Relaxed structures from a DFT study of a regular O atom near the interface of amorphous Al2O3 on bixbyite In2O3(001)

They can include metastable forms and reference structures, such as a clean host or a free molecule. Learned potentials proposed many of the starting structures, and made any amorphous part.

A reaction's end (Al44HIn48O138, charge +1), relaxed in r2SCAN:
231
Lattice="10.1571 0 0 0 10.1571 0 0 0 26.5713" pbc="T T T"
O 6.548 4.058 0.134
O 1.928 4.467 0.154
O 3.863 9.508 0.233
In 2.647 7.749 0.935
In 0.097 4.945 1.047
In 0.196 9.814 1.104
In 7.865 2.693 1.157
In 5.328 5.437 1.239
In 7.594 7.73 1.164
In 5.272 0.551 1.266
In 2.705 2.849 1.26
O 9.304 1.237 2.103
O 1.2 6.43 2.117
O 6.296 9.087 2.131
O 4.204 4.047 2.247
O 3.998 6.806 2.309
O 1.731 9.149 2.394
O 3.643 1.339 2.522
O 8.75 4.145 2.481
O 6.775 6.327 2.528
O 9.069 8.646 2.474
O 6.487 1.731 2.632
O 1.358 3.669 2.668
In 7.819 0.121 3.344
In 2.66 5.265 3.337
In 9.975 2.689 3.695
In 0.482 7.748 3.658
In 5.511 7.755 3.682
In 4.913 2.681 3.778
In 2.657 0.158 3.993
In 7.79 5.227 4.067
O 1.35 1.715 4.824
O 6.442 3.683 4.83
O 9.102 6.813 4.804
O 3.994 8.727 4.753
O 8.741 1.279 4.87
O 3.653 4.145 4.911
O 1.725 6.368 4.883
O 6.783 9.189 4.853
O 6.317 6.442 5.24
O 1.243 9.12 5.196
O 4.091 1.336 5.267
O 9.208 4.038 5.265
In 0.152 0.504 6.229
In 2.683 2.712 6.236
In 7.775 2.704 6.243
In 0.152 5.592 6.239
In 2.667 7.791 6.229
In 7.753 7.784 6.221
In 5.225 9.973 6.216
In 5.22 4.907 6.254
O 6.332 1.371 7.181
O 1.268 4.058 7.213
O 4.096 6.451 7.2
O 9.183 9.127 7.177
O 3.639 9.22 7.544
O 1.716 1.288 7.581
O 9.117 1.737 7.646
O 6.801 4.136 7.566
O 8.73 6.369 7.559
O 6.409 8.759 7.625
O 4.025 3.671 7.676
O 1.335 6.828 7.651
In 7.753 0.175 8.409
In 2.684 5.254 8.445
In 0.499 2.713 8.773
In 5.574 2.717 8.787
In 4.864 7.805 8.76
In 9.95 7.797 8.771
In 2.679 0.18 9.113
In 7.771 5.26 9.104
O 6.42 6.842 9.843
O 6.797 1.297 9.943
O 4.016 1.75 9.937
O 9.121 3.681 9.877
O 1.331 8.773 9.891
O 8.724 9.227 9.941
O 1.716 4.141 9.994
O 3.638 6.395 9.972
O 6.37 4.08 10.316
O 9.198 6.449 10.339
O 4.091 9.167 10.319
O 1.254 1.379 10.361
In 5.198 0.548 11.326
In 7.796 2.73 11.284
In 0.148 4.898 11.314
In 5.257 5.628 11.291
In 2.683 7.837 11.304
In 7.73 7.807 11.288
In 0.12 10.012 11.309
In 2.68 2.698 11.355
O 4.139 4.058 12.182
O 6.284 9.151 12.235
O 1.243 6.447 12.348
O 9.19 1.391 12.385
O 6.428 1.834 12.626
O 6.81 6.382 12.62
O 8.771 4.136 12.659
O 4.031 6.901 12.694
O 9.097 8.783 12.653
O 1.683 9.21 12.665
O 1.377 3.671 12.78
O 3.626 1.333 12.857
In 7.678 0.155 13.426
In 2.744 5.295 13.4
In 4.939 2.779 13.837
In 0.406 7.757 13.803
In 9.999 2.751 13.935
In 5.514 7.774 13.932
In 7.894 5.333 14.169
In 2.554 0.094 14.277
O 3.922 4.351 14.842
O 8.941 6.996 14.905
O 6.976 8.991 14.88
O 4.155 9.089 15.013
O 1.077 1.443 15.111
O 6.739 3.602 15.068
O 8.69 1.142 15.204
O 5.81 1.296 15.184
O 6.14 6.197 15.278
O 2.115 6.302 15.253
O 9.37 4.176 15.384
O 1.113 8.929 15.447
Al 7.271 2.034 15.782
Al 7.987 8.09 15.934
Al 4.775 0.212 16.064
Al 10.136 0.194 16.101
Al 5.991 4.747 16.219
O 3.354 1.224 16.323
Al 3.098 4.985 16.301
O 1.654 3.917 16.465
Al 1.714 7.364 16.654
Al 1.907 2.122 16.763
Al 0.094 4.8 16.762
O 9.123 9.071 16.919
O 4.642 4.096 17.166
O 0.184 6.527 17.259
O 7.452 4.887 17.369
O 7.037 7.645 17.353
O 0.606 1.103 17.55
O 5.647 9.999 17.52
O 7.347 2.096 17.555
O 3.047 6.257 17.596
O 1.433 8.567 17.997
Al 9.835 8.11 18.328
Al 8.015 3.521 18.407
O 9.789 3.977 18.382
Al 7.441 6.314 18.378
O 2.417 2.79 18.538
Al 5.863 8.449 18.455
Al 4.141 3.206 18.586
Al 6.55 0.87 18.701
O 4.193 8.22 18.951
O 5.919 6.467 19.221
Al 0.727 0.683 19.276
Al 3.831 6.401 19.283
Al 2.577 8.732 19.294
O 5.013 1.815 19.389
O 8.751 6.949 19.427
Al 1.082 3.562 19.469
O 6.823 9.421 19.568
O 9.725 9.491 19.629
O 6.907 3.904 19.709
O 4.188 4.551 19.717
O 2.426 0.254 19.783
O 7.709 1.442 20.057
O 2.205 7.231 20.122
O 0.267 2.147 20.208
O 1.803 4.676 20.649
Al 5.888 5.254 20.598
Al 3.94 0.975 20.736
Al 8.211 9.836 20.655
Al 6.478 2.551 20.918
O 4.389 6.322 21.197
Al 8.485 6.803 21.233
Al 1.545 6.28 21.428
O 3.073 2.355 21.535
Al 3.606 4.166 21.487
Al 9.264 2.253 21.603
O 5.534 1.191 21.746
O 7.243 5.693 21.693
O 5.422 3.904 21.785
O 7.836 8.384 21.802
O 3.744 9.447 21.761
O 9.991 6.147 21.948
O 9.134 0.519 22.037
O 7.761 2.97 22.101
Al 3.992 7.684 22.204
O 0.189 3.334 22.58
O 2.357 7.233 22.76
Al 1.868 2.741 22.893
O 1.468 0.848 23.007
Al 6.902 4.238 23.074
O 2.793 4.375 23.072
Al 2.963 10.154 23.146
Al 9.935 4.936 23.341
Al 10.103 0.02 23.405
Al 6.902 8.308 23.359
Al 5.71 1.197 23.49
O 5.176 7.764 23.539
O 0.139 8.518 23.945
O 6.86 10.026 24.009
O 4.068 0.915 24.144
O 8.415 4.701 24.125
O 6.143 2.739 24.17
O 6.107 5.398 24.162
O 7.935 7.402 24.436
O 0.926 5.741 24.471
Al 1.678 7.482 24.474
O 2.632 9.172 24.582
O 1.701 2.898 24.677
O 9.453 1 24.79
Al 4.839 6.349 24.931
Al 2.395 4.617 24.984
H 3.425 8.727 24.96
Al 7.49 5.8 25.258
Al 7.879 0.351 25.407
O 3.189 6.91 25.414
Al 9.414 7.805 25.421
O 4.169 4.631 25.491
Al 0.417 2.17 25.62
Al 5.332 3.297 25.622
Al 3.226 0.662 25.801
O 6.048 6.75 26.293
O 0.881 8.019 26.267
O 8.595 9.159 26.337
O 1.561 1.085 26.546
O 6.897 1.201 26.524
O 4.222 2.068 26.452
O 8.803 6.343 26.52
O 9.558 3.196 26.554

A reaction's end (Al44HIn48O138, charge +1), relaxed in r2SCAN:
231
Lattice="10.1571 0 0 0 10.1571 0 0 0 26.5713" pbc="T T T"
O 1.586 1.094 0.025
O 6.503 4.021 0.15
O 1.927 4.491 0.159
O 3.977 9.47 0.175
In 0.066 4.911 1.023
In 2.507 7.523 0.966
In 7.876 2.69 1.146
In 0.204 9.796 1.096
In 2.701 2.809 1.218
In 5.315 5.415 1.238
In 7.595 7.732 1.155
In 5.329 0.636 1.258
O 9.309 1.22 2.1
O 6.274 9.098 2.103
O 4.191 4.003 2.238
O 1.123 6.358 2.164
O 3.963 6.752 2.317
O 1.754 9.082 2.36
O 3.665 1.283 2.487
O 8.746 4.133 2.475
O 6.762 6.327 2.52
O 9.067 8.636 2.478
O 6.517 1.75 2.65
O 1.364 3.611 2.65
In 7.824 0.108 3.344
In 2.638 5.197 3.361
In 9.976 2.665 3.693
In 0.463 7.733 3.679
In 5.503 7.748 3.667
In 4.91 2.665 3.781
In 2.662 0.124 3.971
In 7.781 5.215 4.061
O 3.991 8.705 4.749
O 1.358 1.686 4.814
O 6.437 3.674 4.832
O 9.089 6.795 4.81
O 6.777 9.174 4.84
O 8.742 1.263 4.872
O 3.652 4.116 4.918
O 1.719 6.344 4.885
O 6.307 6.431 5.232
O 1.243 9.102 5.184
O 4.088 1.313 5.25
O 9.206 4.023 5.254
In 0.153 0.489 6.229
In 2.683 2.684 6.242
In 7.774 2.693 6.243
In 0.143 5.573 6.247
In 2.666 7.771 6.228
In 7.743 7.769 6.222
In 5.223 9.959 6.213
In 5.221 4.895 6.259
O 6.328 1.36 7.176
O 1.268 4.039 7.21
O 4.094 6.437 7.201
O 9.18 9.114 7.171
O 3.635 9.207 7.539
O 1.713 1.271 7.58
O 9.117 1.726 7.643
O 6.802 4.126 7.566
O 8.725 6.358 7.56
O 1.331 6.814 7.649
O 6.404 8.749 7.62
O 4.024 3.656 7.674
In 7.75 0.167 8.409
In 2.683 5.242 8.448
In 0.495 2.704 8.777
In 5.574 2.708 8.791
In 4.86 7.797 8.764
In 9.948 7.79 8.773
In 2.679 0.171 9.117
In 7.767 5.255 9.11
O 6.419 6.84 9.844
O 6.796 1.292 9.942
O 4.012 1.745 9.937
O 9.118 3.676 9.877
O 1.33 8.766 9.891
O 8.724 9.222 9.938
O 1.711 4.134 9.992
O 3.634 6.391 9.972
O 6.366 4.077 10.316
O 9.195 6.445 10.339
O 4.091 9.163 10.318
O 1.253 1.373 10.359
In 5.194 0.547 11.334
In 7.794 2.728 11.289
In 0.145 4.896 11.318
In 5.255 5.627 11.298
In 2.682 7.835 11.31
In 7.729 7.806 11.293
In 0.119 10.009 11.314
In 2.678 2.696 11.359
O 4.135 4.059 12.181
O 6.285 9.153 12.237
O 9.188 1.392 12.384
O 1.239 6.449 12.351
O 6.424 1.836 12.628
O 6.809 6.384 12.623
O 8.765 4.139 12.661
O 4.032 6.901 12.695
O 9.098 8.782 12.654
O 1.685 9.213 12.668
O 1.37 3.671 12.776
O 3.624 1.335 12.857
In 7.678 0.159 13.431
In 2.738 5.297 13.403
In 4.935 2.784 13.844
In 0.41 7.762 13.815
In 9.995 2.758 13.942
In 5.511 7.78 13.941
In 7.893 5.342 14.174
In 2.552 0.103 14.286
O 3.899 4.342 14.839
O 8.94 7.008 14.908
O 6.979 8.996 14.883
O 4.156 9.099 15.015
O 1.076 1.457 15.115
O 6.736 3.614 15.071
O 8.69 1.155 15.204
O 5.81 1.303 15.185
O 6.132 6.201 15.28
O 2.124 6.324 15.256
O 9.37 4.192 15.384
O 1.113 8.945 15.453
Al 7.269 2.046 15.783
Al 7.995 8.105 15.943
Al 4.774 0.221 16.071
Al 10.14 0.211 16.111
Al 6.007 4.76 16.236
O 3.352 1.235 16.324
Al 3.099 4.997 16.304
O 1.65 3.934 16.462
Al 1.718 7.374 16.668
Al 1.911 2.142 16.77
Al 0.092 4.815 16.766
O 9.127 9.09 16.928
O 4.644 4.117 17.165
O 0.182 6.543 17.259
O 7.463 4.902 17.377
O 7.045 7.654 17.358
O 5.648 10.004 17.524
O 0.611 1.124 17.559
O 7.342 2.117 17.551
O 3.035 6.263 17.609
O 1.442 8.579 18.009
Al 9.844 8.135 18.341
Al 8.024 3.527 18.418
O 9.795 3.996 18.388
Al 7.46 6.329 18.39
O 2.419 2.825 18.54
Al 5.871 8.453 18.471
Al 4.145 3.233 18.593
Al 6.545 0.887 18.699
O 4.193 8.228 18.954
O 5.945 6.507 19.245
Al 0.735 0.718 19.291
Al 3.811 6.421 19.299
Al 2.585 8.763 19.309
O 5.017 1.84 19.378
O 8.77 6.97 19.436
Al 1.092 3.6 19.483
O 6.828 9.444 19.572
O 9.734 9.522 19.637
O 6.918 3.941 19.714
O 4.204 4.586 19.715
O 2.436 0.287 19.783
O 7.717 1.473 20.034
O 0.277 2.184 20.223
O 2.209 7.273 20.157
Al 5.901 5.287 20.607
Al 3.949 1.007 20.747
O 1.815 4.727 20.652
Al 8.215 9.87 20.656
Al 6.497 2.58 20.91
O 4.383 6.338 21.215
Al 8.501 6.828 21.24
O 3.098 2.417 21.504
Al 3.62 4.211 21.487
Al 1.568 6.322 21.477
Al 9.291 2.282 21.633
O 5.561 1.214 21.723
O 7.253 5.724 21.71
O 5.438 3.934 21.789
O 7.844 8.407 21.799
O 3.756 9.472 21.761
O 9.118 0.546 22.049
O 10.006 6.185 21.966
O 7.776 2.995 22.097
Al 4.013 7.722 22.216
O 0.202 3.38 22.598
O 2.388 7.298 22.808
O 1.457 0.901 22.867
Al 1.882 2.755 22.866
Al 6.912 4.254 23.072
O 2.786 4.407 23.072
Al 2.918 10.137 23.151
Al 6.911 8.322 23.346
Al 10.144 0.028 23.382
Al 9.955 4.983 23.363
Al 5.715 1.209 23.464
O 5.199 7.762 23.546
O 0.108 8.519 23.933
O 6.86 10.035 24.008
O 4.071 0.949 24.071
O 8.424 4.724 24.128
O 6.154 2.744 24.166
O 6.098 5.388 24.184
O 7.921 7.405 24.434
O 0.948 5.787 24.495
Al 1.766 7.671 24.531
O 2.465 9.376 24.63
O 1.727 2.876 24.674
O 9.49 0.987 24.787
Al 4.829 6.365 24.927
Al 2.367 4.626 24.968
Al 7.487 5.816 25.244
Al 7.91 0.342 25.386
Al 9.42 7.787 25.388
O 4.141 4.646 25.483
O 3.224 6.998 25.497
Al 0.442 2.15 25.617
Al 5.3 3.297 25.593
Al 3.166 0.586 25.663
H 4.382 8.808 26.163
O 6.028 6.768 26.303
O 0.855 8.023 26.292
O 8.6 9.144 26.328
O 4.212 2.006 26.409
O 6.94 1.19 26.52
O 9.563 3.174 26.535
O 8.79 6.332 26.516

A reaction's end (Al44HIn48O138, charge +1), relaxed in r2SCAN:
231
Lattice="10.1571 0 0 0 10.1571 0 0 0 26.5713" pbc="T T T"
O 1.577 1.072 0.006
O 6.553 4.046 0.124
O 1.919 4.398 0.126
O 3.901 9.479 0.317
In 2.691 7.757 0.919
In 0.113 4.925 1.041
In 0.193 9.828 1.147
In 7.874 2.69 1.157
In 5.338 5.423 1.236
In 7.609 7.721 1.167
In 5.3 0.548 1.286
In 2.715 2.807 1.253
O 9.305 1.241 2.125
O 1.224 6.422 2.088
O 6.326 9.081 2.147
O 4.209 4.028 2.232
O 4.014 6.791 2.314
O 1.739 9.136 2.397
O 3.659 1.333 2.538
O 8.763 4.141 2.479
O 6.786 6.315 2.525
O 9.082 8.639 2.483
O 6.502 1.732 2.642
O 1.369 3.656 2.66
In 2.672 5.253 3.323
In 7.826 0.116 3.362
In 9.987 2.69 3.702
In 0.5 7.729 3.65
In 5.521 7.745 3.682
In 4.919 2.678 3.783
In 2.667 0.148 3.998
In 7.799 5.221 4.067
O 1.359 1.708 4.825
O 6.45 3.679 4.832
O 9.113 6.806 4.802
O 4.004 8.72 4.754
O 8.75 1.276 4.88
O 3.662 4.141 4.907
O 1.736 6.356 4.873
O 6.789 9.183 4.864
O 6.327 6.436 5.24
O 1.251 9.11 5.195
O 4.098 1.33 5.275
O 9.214 4.033 5.266
In 0.161 0.496 6.232
In 2.69 2.707 6.237
In 7.782 2.7 6.247
In 0.16 5.588 6.237
In 2.674 7.783 6.225
In 7.762 7.778 6.223
In 5.231 9.967 6.221
In 5.227 4.903 6.254
O 6.338 1.367 7.184
O 1.274 4.053 7.211
O 4.102 6.446 7.199
O 9.19 9.121 7.179
O 3.643 9.213 7.545
O 1.722 1.285 7.582
O 9.123 1.731 7.649
O 6.806 4.133 7.566
O 8.737 6.363 7.559
O 1.341 6.823 7.647
O 6.415 8.754 7.629
O 4.03 3.668 7.676
In 7.757 0.171 8.411
In 2.689 5.25 8.445
In 0.503 2.71 8.773
In 5.577 2.713 8.787
In 4.867 7.802 8.761
In 9.955 7.792 8.771
In 2.683 0.177 9.113
In 7.774 5.258 9.105
O 6.422 6.838 9.843
O 6.8 1.293 9.944
O 4.017 1.748 9.936
O 9.124 3.679 9.877
O 1.333 8.77 9.89
O 8.727 9.223 9.942
O 1.718 4.139 9.993
O 3.639 6.393 9.971
O 6.371 4.077 10.315
O 9.2 6.447 10.339
O 4.092 9.165 10.32
O 1.256 1.376 10.361
In 5.199 0.547 11.326
In 7.797 2.728 11.284
In 0.149 4.896 11.314
In 5.258 5.625 11.291
In 2.684 7.835 11.304
In 7.731 7.805 11.288
In 0.121 10.009 11.309
In 2.68 2.697 11.355
O 4.138 4.057 12.183
O 6.285 9.149 12.233
O 1.242 6.446 12.348
O 9.19 1.389 12.383
O 6.428 1.833 12.626
O 6.809 6.381 12.619
O 8.769 4.136 12.658
O 4.031 6.899 12.692
O 9.096 8.781 12.654
O 1.681 9.208 12.665
O 1.376 3.67 12.78
O 3.623 1.332 12.855
In 7.677 0.154 13.425
In 2.743 5.295 13.4
In 4.936 2.78 13.835
In 0.405 7.755 13.806
In 9.996 2.752 13.933
In 5.511 7.776 13.93
In 7.89 5.333 14.167
In 2.55 0.096 14.276
O 3.921 4.355 14.844
O 8.937 6.997 14.905
O 6.972 8.992 14.88
O 4.15 9.089 15.009
O 1.07 1.444 15.107
O 6.732 3.605 15.063
O 8.685 1.144 15.202
O 5.805 1.297 15.18
O 6.137 6.202 15.277
O 2.113 6.306 15.253
O 9.362 4.177 15.381
O 1.11 8.93 15.449
Al 7.265 2.037 15.777
Al 7.981 8.089 15.934
Al 4.768 0.213 16.059
Al 10.13 0.195 16.1
Al 5.981 4.749 16.214
O 3.348 1.226 16.316
Al 3.092 4.988 16.302
O 1.647 3.92 16.46
Al 1.71 7.368 16.655
Al 1.902 2.125 16.759
Al 0.086 4.803 16.758
O 9.117 9.071 16.918
O 4.634 4.099 17.166
O 0.179 6.529 17.257
O 7.441 4.891 17.366
O 7.029 7.649 17.355
O 0.603 1.104 17.546
O 7.332 2.102 17.547
O 5.632 10 17.519
O 3.038 6.259 17.601
O 1.428 8.567 18.003
Al 9.83 8.111 18.327
Al 8.002 3.522 18.403
O 9.778 3.981 18.376
Al 7.433 6.316 18.379
O 2.409 2.795 18.533
Al 5.851 8.45 18.456
Al 4.133 3.21 18.587
Al 6.534 0.877 18.695
O 4.183 8.221 18.962
O 5.914 6.477 19.229
Al 0.723 0.687 19.273
Al 3.819 6.404 19.288
Al 2.568 8.736 19.305
O 5.006 1.822 19.394
O 8.748 6.949 19.425
Al 1.074 3.57 19.46
O 6.806 9.429 19.566
O 9.717 9.496 19.625
O 6.896 3.912 19.706
O 4.182 4.559 19.713
O 2.422 0.259 19.785
O 7.7 1.454 20.04
O 2.195 7.241 20.142
O 0.259 2.154 20.197
O 1.794 4.687 20.639
Al 5.886 5.259 20.599
Al 8.195 9.838 20.64
Al 3.926 0.973 20.754
Al 6.458 2.552 20.91
O 4.372 6.321 21.204
Al 8.487 6.803 21.23
Al 1.551 6.282 21.448
O 3.074 2.376 21.519
Al 3.602 4.177 21.48
Al 9.238 2.264 21.574
O 5.528 1.18 21.741
O 7.241 5.697 21.693
O 5.412 3.909 21.783
O 7.842 8.383 21.796
O 3.707 9.446 21.79
O 9.085 0.535 22.014
O 9.993 6.157 21.96
O 7.741 2.973 22.092
Al 4.006 7.694 22.212
O 0.166 3.341 22.557
Al 1.842 2.736 22.847
O 2.366 7.268 22.789
O 1.43 0.856 22.894
Al 6.886 4.23 23.076
O 2.766 4.389 23.052
Al 2.895 10.129 23.178
Al 10.071 0.03 23.349
Al 9.921 4.928 23.337
Al 6.914 8.3 23.356
Al 5.712 1.161 23.485
O 5.196 7.758 23.529
O 0.129 8.534 23.938
O 6.892 10.017 24.006
O 4.095 0.8 24.143
O 8.406 4.687 24.126
O 6.122 2.717 24.159
O 6.1 5.393 24.165
O 7.941 7.386 24.433
O 0.929 5.708 24.47
Al 1.725 7.394 24.499
O 1.714 2.851 24.636
O 2.386 9.373 24.721
O 9.483 0.984 24.781
Al 4.843 6.37 24.93
Al 2.407 4.564 24.967
H 1.469 9.407 25.053
Al 7.486 5.786 25.263
Al 7.904 0.344 25.408
O 3.196 6.901 25.421
Al 9.412 7.795 25.411
O 4.17 4.613 25.483
Al 0.446 2.156 25.626
Al 5.329 3.277 25.62
Al 3.284 0.561 25.809
O 0.892 8.009 26.235
O 6.058 6.742 26.296
O 8.617 9.152 26.344
O 4.238 2.024 26.438
O 6.924 1.189 26.531
O 9.563 3.175 26.546
O 8.813 6.334 26.517

A reaction's end (Al44HIn48O138, charge +1), relaxed in r2SCAN:
231
Lattice="10.1571 0 0 0 10.1571 0 0 0 26.5713" pbc="T T T"
O 9.593 3.169 0.012
O 6.598 4.053 0.109
O 1.948 4.523 0.179
O 3.863 9.421 0.348
In 0.112 4.929 1.062
In 2.693 7.79 1.069
In 7.875 2.705 1.167
In 2.723 2.831 1.2
In 5.319 5.41 1.194
In 7.589 7.748 1.158
In 0.154 9.92 1.224
In 5.266 0.561 1.286
O 1.203 6.479 2.095
O 9.272 1.292 2.174
O 4.207 4.029 2.229
O 6.297 9.097 2.151
O 4.015 6.771 2.35
O 3.636 1.348 2.542
O 8.761 4.168 2.49
O 6.769 6.325 2.504
O 9.052 8.679 2.5
O 1.707 9.186 2.455
O 6.482 1.746 2.643
O 1.366 3.662 2.649
In 2.659 5.244 3.332
In 7.786 0.144 3.387
In 9.983 2.723 3.728
In 0.47 7.761 3.684
In 5.519 7.75 3.691
In 4.903 2.69 3.783
In 2.663 0.178 4.029
In 7.778 5.237 4.064
O 1.346 1.73 4.844
O 6.438 3.688 4.835
O 9.093 6.821 4.81
O 3.995 8.728 4.755
O 8.738 1.292 4.898
O 3.65 4.149 4.914
O 1.718 6.365 4.87
O 6.773 9.191 4.877
O 6.318 6.444 5.242
O 1.243 9.126 5.226
O 4.092 1.345 5.288
O 9.198 4.054 5.276
In 0.148 0.511 6.249
In 0.149 5.599 6.247
In 2.669 7.789 6.23
In 7.749 7.786 6.238
In 5.22 9.976 6.235
In 2.684 2.72 6.254
In 7.77 2.712 6.258
In 5.219 4.91 6.26
O 6.33 1.376 7.192
O 1.265 4.063 7.218
O 4.096 6.454 7.201
O 9.178 9.13 7.187
O 3.636 9.219 7.55
O 1.716 1.294 7.592
O 6.797 4.144 7.572
O 8.729 6.372 7.566
O 6.406 8.762 7.639
O 9.114 1.744 7.661
O 4.025 3.679 7.684
O 1.334 6.831 7.651
In 7.75 0.179 8.421
In 2.682 5.259 8.452
In 0.499 2.718 8.784
In 5.572 2.721 8.797
In 4.862 7.806 8.768
In 9.95 7.802 8.778
In 2.679 0.182 9.12
In 7.77 5.264 9.113
O 6.42 6.844 9.848
O 4.014 1.752 9.939
O 9.12 3.687 9.882
O 1.332 8.775 9.892
O 8.725 9.23 9.948
O 6.795 1.301 9.95
O 1.716 4.143 9.997
O 3.638 6.398 9.974
O 6.371 4.083 10.32
O 9.198 6.453 10.342
O 4.091 9.17 10.322
O 1.253 1.381 10.367
In 5.197 0.55 11.332
In 7.797 2.733 11.29
In 0.146 4.901 11.318
In 5.258 5.63 11.297
In 2.685 7.84 11.308
In 7.73 7.81 11.295
In 0.121 10.014 11.316
In 2.679 2.699 11.36
O 4.139 4.058 12.179
O 6.285 9.153 12.236
O 1.245 6.45 12.34
O 9.19 1.394 12.386
O 6.428 1.836 12.628
O 6.812 6.383 12.623
O 8.769 4.139 12.662
O 4.033 6.901 12.693
O 9.099 8.784 12.657
O 1.687 9.213 12.663
O 1.375 3.672 12.779
O 3.627 1.334 12.857
In 7.678 0.159 13.427
In 2.744 5.295 13.394
In 4.941 2.78 13.839
In 0.411 7.753 13.803
In 9.999 2.755 13.938
In 5.515 7.771 13.938
In 7.894 5.334 14.175
In 2.556 0.097 14.279
O 3.918 4.346 14.834
O 8.944 6.999 14.905
O 6.978 8.992 14.877
O 4.155 9.084 15.014
O 1.079 1.45 15.11
O 6.742 3.599 15.07
O 8.692 1.145 15.203
O 5.811 1.293 15.18
O 2.106 6.304 15.235
O 6.133 6.187 15.276
O 9.377 4.186 15.382
O 1.115 8.936 15.434
Al 7.27 2.03 15.785
Al 7.998 8.101 15.929
Al 4.777 0.21 16.062
Al 10.142 0.201 16.101
Al 5.997 4.741 16.225
O 3.353 1.219 16.315
Al 3.106 4.984 16.292
O 1.661 3.922 16.466
Al 1.729 7.372 16.639
Al 1.913 2.126 16.764
Al 0.103 4.806 16.76
O 9.131 9.077 16.915
O 4.644 4.087 17.163
O 0.202 6.534 17.257
O 7.044 7.646 17.338
O 7.462 4.884 17.364
O 5.652 10.002 17.516
O 0.609 1.111 17.551
O 7.347 2.096 17.555
O 3.077 6.274 17.561
O 1.446 8.593 17.967
Al 9.852 8.117 18.319
Al 8.023 3.517 18.406
O 9.796 3.979 18.377
Al 7.454 6.317 18.362
Al 5.877 8.45 18.447
O 2.422 2.786 18.534
Al 4.146 3.203 18.593
Al 6.546 0.871 18.706
O 4.21 8.229 18.951
O 5.931 6.466 19.202
Al 0.734 0.687 19.278
Al 3.844 6.407 19.257
Al 2.59 8.746 19.266
O 5.013 1.814 19.399
O 8.761 6.955 19.411
Al 1.086 3.555 19.463
O 6.837 9.416 19.56
O 9.739 9.49 19.627
O 6.913 3.901 19.705
O 4.194 4.558 19.71
O 2.43 0.258 19.788
O 2.2 7.214 20.033
O 7.71 1.437 20.052
O 0.267 2.15 20.208
O 1.806 4.675 20.631
Al 5.899 5.254 20.583
Al 8.222 9.845 20.651
Al 3.927 0.988 20.778
Al 6.487 2.547 20.916
O 4.403 6.336 21.169
Al 8.482 6.812 21.212
Al 1.526 6.286 21.339
O 3.086 2.402 21.545
Al 3.619 4.194 21.492
Al 9.294 2.262 21.625
O 5.542 1.19 21.748
O 7.249 5.7 21.681
O 5.436 3.911 21.781
O 7.845 8.391 21.795
O 3.728 9.468 21.787
O 9.992 6.161 21.916
O 9.148 0.52 22.042
O 7.776 2.969 22.095
Al 4.032 7.711 22.162
O 0.21 3.366 22.581
O 2.357 7.28 22.619
Al 1.896 2.782 22.925
O 1.473 0.898 22.976
Al 6.9 4.223 23.068
O 2.819 4.438 23.087
Al 2.912 10.092 23.214
Al 9.93 4.962 23.331
Al 6.906 8.304 23.345
Al 10.134 0.034 23.407
Al 5.701 1.162 23.49
O 5.192 7.748 23.51
O 0.127 8.503 23.962
O 6.878 10.014 24.01
O 8.415 4.689 24.123
O 4.085 0.836 24.151
O 6.141 2.708 24.167
O 6.098 5.377 24.152
Al 1.772 7.478 24.276
O 7.916 7.369 24.417
O 0.866 5.838 24.456
O 1.71 2.978 24.701
O 2.453 9.219 24.653
O 9.477 0.998 24.796
Al 4.846 6.354 24.896
Al 2.447 4.755 25.021
O 3.111 6.714 25.248
Al 7.479 5.767 25.261
Al 7.894 0.352 25.404
Al 9.38 7.776 25.37
Al 0.455 2.174 25.613
Al 5.353 3.226 25.645
O 4.227 4.59 25.599
Al 3.233 0.443 25.765
H 1.323 8.902 25.783
O 6.045 6.753 26.279
O 8.598 9.144 26.324
O 4.234 1.959 26.444
O 0.887 8.232 26.379
O 6.922 1.197 26.54
O 8.842 6.367 26.512
O 1.568 1.061 26.563
